Relaxed structures: P21/c MoO2(10-1) on F-43m AlSb(110)

4 cells of MoO2(10-1) on 4 of AlSb(110), with [111] along [1-1-2]; the film is strained by +2.6% and −3.3% in the plane and +0.8% along its normal. The learned potential PET-MAD placed the film on the substrate, for up to three pairs of terminations. DFT then relaxed up to 6 Å on each side of the interface, with the rest of the substrate held and the rest of the film rigid, and the same atoms of each slab alone.

The strained slab of P21/c MoO2(10-1) alone (40 Mo and 80 O atoms), relaxed in r2SCAN+rVV10:
120
Lattice="4.3594 6.1652 0 -13.0783 6.1652 0 0 0 25.6" pbc="T T F"
O -3.331 3.282 6.597
O 2.118 4.824 6.597
O -9.87 6.365 6.597
O -4.421 7.906 6.597
O -6.194 3.46 7.051
O -0.745 5.001 7.051
O -12.733 6.542 7.051
O -7.284 8.083 7.051
Mo -2.007 3.804 7.811
Mo 3.443 5.346 7.811
Mo -8.546 6.887 7.811
Mo -3.097 8.428 7.811
Mo -4.579 3.156 8.037
Mo 0.871 4.697 8.037
Mo -11.118 6.238 8.037
Mo -5.669 7.78 8.037
O -0.276 3.177 8.727
O -6.816 6.26 8.727
O -1.366 7.801 8.727
O -7.905 10.884 8.727
O -2.957 2.385 8.941
O 2.493 3.927 8.941
O -9.496 5.468 8.941
O -4.047 7.009 8.941
O -2.189 5.031 9.28
O 3.26 6.572 9.281
O -8.728 8.114 9.28
O -3.279 9.655 9.28
O -4.842 4.44 9.394
O 0.607 5.981 9.394
O -11.382 7.523 9.394
O -5.932 9.064 9.394
Mo -0.121 1.857 10.299
Mo -6.66 4.94 10.299
Mo -1.211 6.481 10.299
Mo -7.75 9.564 10.299
Mo -3.596 5.784 10.428
Mo 1.853 7.326 10.428
Mo -10.135 8.867 10.428
Mo -4.686 10.408 10.428
O 1.129 3.215 11.261
O -5.41 6.298 11.261
O 0.039 7.839 11.261
O -6.5 10.922 11.261
O -1.528 2.591 11.451
O -8.067 5.674 11.451
O -2.618 7.215 11.451
O -9.157 10.298 11.451
O 0.323 0.633 11.7
O -6.216 3.716 11.7
O -0.767 5.257 11.7
O -7.306 8.34 11.7
O -3.396 4.42 11.868
O 2.054 5.961 11.868
O -9.935 7.502 11.868
O -4.486 9.044 11.868
Mo -4.686 2.978 12.715
Mo 0.763 4.519 12.715
Mo -11.225 6.061 12.715
Mo -5.776 7.602 12.715
Mo -1.661 3.941 12.884
Mo 3.788 5.482 12.884
Mo -8.2 7.023 12.884
Mo -2.751 8.565 12.884
O -2.95 2.528 13.76
O 2.499 4.07 13.76
O -9.489 5.611 13.76
O -4.04 7.152 13.76
O -0.146 3.23 13.932
O -6.685 6.313 13.932
O -1.236 7.854 13.932
O -7.775 10.937 13.932
O -4.827 4.34 14.144
O 0.622 5.881 14.144
O -11.366 7.422 14.144
O -5.917 8.963 14.144
O -0.938 0.634 14.316
O -7.477 3.717 14.316
O -2.028 5.258 14.316
O -8.567 8.341 14.316
Mo -3.837 5.768 15.157
Mo 1.613 7.309 15.157
Mo -10.376 8.85 15.157
Mo -4.927 10.392 15.157
Mo 0.303 1.967 15.3
Mo -6.236 5.05 15.3
Mo -0.787 6.591 15.3
Mo -7.326 9.674 15.3
O -1.519 2.468 16.228
O -8.058 5.55 16.228
O -2.609 7.092 16.228
O -9.148 10.174 16.228
O 1.295 3.382 16.36
O -5.244 6.465 16.36
O 0.205 8.006 16.36
O -6.334 11.088 16.36
O -3.412 4.534 16.652
O 2.037 6.075 16.652
O -9.951 7.616 16.652
O -4.502 9.158 16.652
O 0.44 0.668 16.858
O -6.099 3.75 16.858
O -0.65 5.292 16.858
O -7.189 8.374 16.858
Mo -1.803 3.759 17.555
Mo 3.646 5.3 17.555
Mo -8.342 6.842 17.555
Mo -2.893 8.383 17.555
Mo -4.343 3.121 17.727
Mo 1.106 4.663 17.727
Mo -10.882 6.204 17.727
Mo -5.433 7.745 17.727
O -0.21 3.601 18.635
O -6.75 6.684 18.635
O -1.3 8.225 18.635
O -7.84 11.308 18.635
O -2.987 3.43 19.018
O 2.462 4.971 19.018
O -9.526 6.513 19.018
O -4.077 8.054 19.018
